Relaxed structures: Fr2ScTlBr6

In Fr2ScTlBr6, one Br atom in 24 was replaced by Cl or I. All runs used one cell of 40 atoms, in which the atoms and the lattice relaxed.

Fr2ScTlBr6 (Fm-3m), relaxed in HSE06:
{"group": "Fm-3m", "cell": {"a": 11.735}, "sites": [["Br", "24e", 0, 0, 0.2741], ["Fr", "8c", 0.25, 0.25, 0.25], ["Sc", "4b", 0, 0, 0.5], ["Tl", "4a", 0, 0, 0]]}

Fr2ScTlBr6 (Fm-3m), relaxed in PBEsol:
{"group": "Fm-3m", "cell": {"a": 11.48}, "sites": [["Br", "24e", 0, 0, 0.2714], ["Fr", "8c", 0.25, 0.25, 0.25], ["Sc", "4b", 0, 0, 0.5], ["Tl", "4a", 0, 0, 0]]}

Fr2ScTlBr6 (Fm-3m), relaxed in r2SCAN+rVV10+SOC:
{"group": "Fm-3m", "cell": {"a": 11.497}, "sites": [["Br", "24e", 0, 0, 0.2707], ["Fr", "8c", 0.25, 0.25, 0.25], ["Sc", "4b", 0, 0, 0.5], ["Tl", "4a", 0, 0, 0]]}

Fr2ScTlBr6 (Fm-3m), relaxed in HISS:
{"group": "Fm-3m", "cell": {"a": 11.658}, "sites": [["Br", "24e", 0, 0, 0.2734], ["Fr", "8c", 0.25, 0.25, 0.25], ["Sc", "4b", 0, 0, 0.5], ["Tl", "4a", 0, 0, 0]]}

Cl substituting for Br in Fr2ScTlBr6 (Fm-3m), 1 in 24, relaxed in HSE06:
{"group": "P4mm", "cell": {"a": 11.739, "c": 11.674}, "sites": [["Br", "1a", 0, 0, 0.2734], ["Br", "1a", 0, 0, 0.7264], ["Br", "1b", 0.5, 0.5, 0.7248], ["Br", "2c", 0, 0.5, 0.2268], ["Br", "2c", 0, 0.5, 0.774], ["Br", "4e", 0, 0.2259, 0.4999], ["Br", "4e", 0, 0.2742, 0.0003], ["Br", "4f", 0.2264, 0.5, 0.0007], ["Br", "4f", 0.2739, 0.5, 0.4967], ["Cl", "1b", 0.5, 0.5, 0.2824], ["Fr", "4d", 0.25, 0.25, 0.2508], ["Fr", "4d", 0.2513, 0.2513, 0.7493], ["Sc", "1a", 0, 0, 0.5001], ["Sc", "1b", 0.5, 0.5, 0.4938], ["Sc", "2c", 0, 0.5, 0.0005], ["Tl", "1a", 0, 0, 0.9997], ["Tl", "1b", 0.5, 0.5, 0.0058], ["Tl", "2c", 0, 0.5, 0.5003]]}

Cl substituting for Br in Fr2ScTlBr6 (Fm-3m), 1 in 24, relaxed in PBEsol:
{"group": "P4mm", "cell": {"a": 11.482, "c": 11.418}, "sites": [["Br", "1a", 0, 0, 0.2707], ["Br", "1a", 0, 0, 0.729], ["Br", "1b", 0.5, 0.5, 0.7282], ["Br", "2c", 0, 0.5, 0.2293], ["Br", "2c", 0, 0.5, 0.7709], ["Br", "4e", 0, 0.2287, 0.4998], ["Br", "4e", 0, 0.2714, 0], ["Br", "4f", 0.2289, 0.5, 0], ["Br", "4f", 0.2712, 0.5, 0.4976], ["Cl", "1b", 0.5, 0.5, 0.2803], ["Fr", "4d", 0.2502, 0.2502, 0.2503], ["Fr", "4d", 0.2508, 0.2508, 0.7494], ["Sc", "1a", 0, 0, 0.5], ["Sc", "1b", 0.5, 0.5, 0.4947], ["Sc", "2c", 0, 0.5, 0.0002], ["Tl", "1a", 0, 0, 0.9998], ["Tl", "1b", 0.5, 0.5, 0.0077], ["Tl", "2c", 0, 0.5, 0.5001]]}

Cl substituting for Br in Fr2ScTlBr6 (Fm-3m), 1 in 24, relaxed in r2SCAN:
{"group": "P4mm", "cell": {"a": 11.647, "c": 11.582}, "sites": [["Br", "1a", 0, 0, 0.2717], ["Br", "1a", 0, 0, 0.7279], ["Br", "1b", 0.5, 0.5, 0.7272], ["Br", "2c", 0, 0.5, 0.2283], ["Br", "2c", 0, 0.5, 0.7722], ["Br", "4e", 0, 0.2277, 0.4998], ["Br", "4e", 0, 0.2725, 0.0002], ["Br", "4f", 0.228, 0.5, 0.0003], ["Br", "4f", 0.2723, 0.5, 0.4971], ["Cl", "1b", 0.5, 0.5, 0.2809], ["Fr", "4d", 0.2503, 0.2503, 0.2505], ["Fr", "4d", 0.2511, 0.2511, 0.7493], ["Sc", "1a", 0, 0, 0.4999], ["Sc", "1b", 0.5, 0.5, 0.4944], ["Sc", "2c", 0, 0.5, 0.0003], ["Tl", "1a", 0, 0, 0.9997], ["Tl", "1b", 0.5, 0.5, 0.0076], ["Tl", "2c", 0, 0.5, 0.5002]]}

Cl substituting for Br in Fr2ScTlBr6 (Fm-3m), 1 in 24, relaxed in r2SCAN+rVV10+SOC:
{"group": "P4mm", "cell": {"a": 11.5, "c": 11.438}, "sites": [["Br", "1a", 0, 0, 0.2699], ["Br", "1a", 0, 0, 0.7295], ["Br", "1b", 0.5, 0.5, 0.7291], ["Br", "2c", 0, 0.5, 0.2301], ["Br", "2c", 0, 0.5, 0.7706], ["Br", "4e", 0, 0.2295, 0.4996], ["Br", "4e", 0, 0.2708, 0.0003], ["Br", "4f", 0.2295, 0.5, 0.0001], ["Br", "4f", 0.2706, 0.5, 0.4971], ["Cl", "1b", 0.5, 0.5, 0.279], ["Fr", "4d", 0.2505, 0.2505, 0.2505], ["Fr", "4d", 0.2511, 0.2511, 0.7493], ["Sc", "1a", 0, 0, 0.4998], ["Sc", "1b", 0.5, 0.5, 0.4946], ["Sc", "2c", 0, 0.5, 0.0004], ["Tl", "1a", 0, 0, 0.9996], ["Tl", "1b", 0.5, 0.5, 0.008], ["Tl", "2c", 0, 0.5, 0.5004]]}

Cl substituting for Br in Fr2ScTlBr6 (Fm-3m), 1 in 24, relaxed in HISS:
{"group": "P4mm", "cell": {"a": 11.66, "c": 11.595}, "sites": [["Br", "1a", 0, 0, 0.2728], ["Br", "1a", 0, 0, 0.727], ["Br", "1b", 0.5, 0.5, 0.7254], ["Br", "2c", 0, 0.5, 0.2276], ["Br", "2c", 0, 0.5, 0.7734], ["Br", "4e", 0, 0.2266, 0.4999], ["Br", "4e", 0, 0.2736, 0.0004], ["Br", "4f", 0.227, 0.5, 0.0007], ["Br", "4f", 0.2733, 0.5, 0.4965], ["Cl", "1b", 0.5, 0.5, 0.2812], ["Fr", "4d", 0.25, 0.25, 0.2509], ["Fr", "4d", 0.2514, 0.2514, 0.7493], ["Sc", "1a", 0, 0, 0.5001], ["Sc", "1b", 0.5, 0.5, 0.4936], ["Sc", "2c", 0, 0.5, 0.0006], ["Tl", "1a", 0, 0, 0.9997], ["Tl", "1b", 0.5, 0.5, 0.0059], ["Tl", "2c", 0, 0.5, 0.5003]]}

I substituting for Br in Fr2ScTlBr6 (Fm-3m), 1 in 24, relaxed in HSE06:
{"group": "P4mm", "cell": {"a": 11.735, "c": 11.865}, "sites": [["Br", "1a", 0, 0, 0.2754], ["Br", "1a", 0, 0, 0.7246], ["Br", "1b", 0.5, 0.5, 0.7278], ["Br", "2c", 0, 0.5, 0.2238], ["Br", "2c", 0, 0.5, 0.7744], ["Br", "4e", 0, 0.2258, 0.5], ["Br", "4e", 0, 0.2738, 0.9994], ["Br", "4f", 0.2252, 0.5, 0.9986], ["Br", "4f", 0.2738, 0.5, 0.5059], ["Fr", "4d", 0.2477, 0.2477, 0.2488], ["Fr", "4d", 0.2487, 0.2487, 0.7509], ["I", "1b", 0.5, 0.5, 0.2651], ["Sc", "1a", 0, 0, 0.5001], ["Sc", "1b", 0.5, 0.5, 0.5087], ["Sc", "2c", 0, 0.5, 0.9989], ["Tl", "1a", 0, 0, 0.9998], ["Tl", "1b", 0.5, 0.5, 0.9909], ["Tl", "2c", 0, 0.5, 0.4995]]}

I substituting for Br in Fr2ScTlBr6 (Fm-3m), 1 in 24, relaxed in PBEsol:
{"group": "P4mm", "cell": {"a": 11.477, "c": 11.597}, "sites": [["Br", "1a", 0, 0, 0.2727], ["Br", "1a", 0, 0, 0.728], ["Br", "1b", 0.5, 0.5, 0.7293], ["Br", "2c", 0, 0.5, 0.2271], ["Br", "2c", 0, 0.5, 0.7717], ["Br", "4e", 0, 0.2286, 0.5004], ["Br", "4e", 0, 0.2711, 0.9996], ["Br", "4f", 0.2282, 0.5, 0.9992], ["Br", "4f", 0.2713, 0.5, 0.5043], ["Fr", "4d", 0.2482, 0.2482, 0.2492], ["Fr", "4d", 0.2488, 0.2488, 0.7509], ["I", "1b", 0.5, 0.5, 0.2622], ["Sc", "1a", 0, 0, 0.5004], ["Sc", "1b", 0.5, 0.5, 0.5075], ["Sc", "2c", 0, 0.5, 0.9993], ["Tl", "1a", 0, 0, 0.0002], ["Tl", "1b", 0.5, 0.5, 0.9896], ["Tl", "2c", 0, 0.5, 0.4996]]}

I substituting for Br in Fr2ScTlBr6 (Fm-3m), 1 in 24, relaxed in r2SCAN:
{"group": "P4mm", "cell": {"a": 11.644, "c": 11.767}, "sites": [["Br", "1a", 0, 0, 0.2737], ["Br", "1a", 0, 0, 0.7268], ["Br", "1b", 0.5, 0.5, 0.7289], ["Br", "2c", 0, 0.5, 0.2257], ["Br", "2c", 0, 0.5, 0.7726], ["Br", "4e", 0, 0.2274, 0.5003], ["Br", "4e", 0, 0.2722, 0.9994], ["Br", "4f", 0.227, 0.5, 0.9988], ["Br", "4f", 0.2723, 0.5, 0.5055], ["Fr", "4d", 0.2475, 0.2475, 0.249], ["Fr", "4d", 0.2487, 0.2487, 0.7509], ["I", "1b", 0.5, 0.5, 0.2637], ["Sc", "1a", 0, 0, 0.5004], ["Sc", "1b", 0.5, 0.5, 0.5082], ["Sc", "2c", 0, 0.5, 0.9989], ["Tl", "1a", 0, 0, 0], ["Tl", "1b", 0.5, 0.5, 0.9898], ["Tl", "2c", 0, 0.5, 0.4993]]}

I substituting for Br in Fr2ScTlBr6 (Fm-3m), 1 in 24, relaxed in r2SCAN+rVV10+SOC:
{"group": "P4mm", "cell": {"a": 11.495, "c": 11.614}, "sites": [["Br", "1a", 0, 0, 0.2716], ["Br", "1a", 0, 0, 0.7287], ["Br", "1b", 0.5, 0.5, 0.7314], ["Br", "2c", 0, 0.5, 0.2271], ["Br", "2c", 0, 0.5, 0.7705], ["Br", "4e", 0, 0.2292, 0.5001], ["Br", "4e", 0, 0.2705, 0.9991], ["Br", "4f", 0.2288, 0.5, 0.9987], ["Br", "4f", 0.2706, 0.5, 0.5064], ["Fr", "4d", 0.2467, 0.2467, 0.2488], ["Fr", "4d", 0.2489, 0.2489, 0.7508], ["I", "1b", 0.5, 0.5, 0.2632], ["Sc", "1a", 0, 0, 0.5004], ["Sc", "1b", 0.5, 0.5, 0.5088], ["Sc", "2c", 0, 0.5, 0.9985], ["Tl", "1a", 0, 0, 0.9998], ["Tl", "1b", 0.5, 0.5, 0.9909], ["Tl", "2c", 0, 0.5, 0.4987]]}

I substituting for Br in Fr2ScTlBr6 (Fm-3m), 1 in 24, relaxed in HISS:
{"group": "P4mm", "cell": {"a": 11.656, "c": 11.785}, "sites": [["Br", "1a", 0, 0, 0.2742], ["Br", "1a", 0, 0, 0.725], ["Br", "1b", 0.5, 0.5, 0.7298], ["Br", "2c", 0, 0.5, 0.2243], ["Br", "2c", 0, 0.5, 0.7735], ["Br", "4e", 0, 0.2263, 0.4995], ["Br", "4e", 0, 0.2731, 0.9992], ["Br", "4f", 0.226, 0.5, 0.9984], ["Br", "4f", 0.2734, 0.5, 0.507], ["Fr", "4d", 0.2474, 0.2474, 0.2483], ["Fr", "4d", 0.2486, 0.2486, 0.7509], ["I", "1b", 0.5, 0.5, 0.266], ["Sc", "1a", 0, 0, 0.4997], ["Sc", "1b", 0.5, 0.5, 0.5099], ["Sc", "2c", 0, 0.5, 0.9987], ["Tl", "1a", 0, 0, 0.9993], ["Tl", "1b", 0.5, 0.5, 0.9916], ["Tl", "2c", 0, 0.5, 0.4992]]}
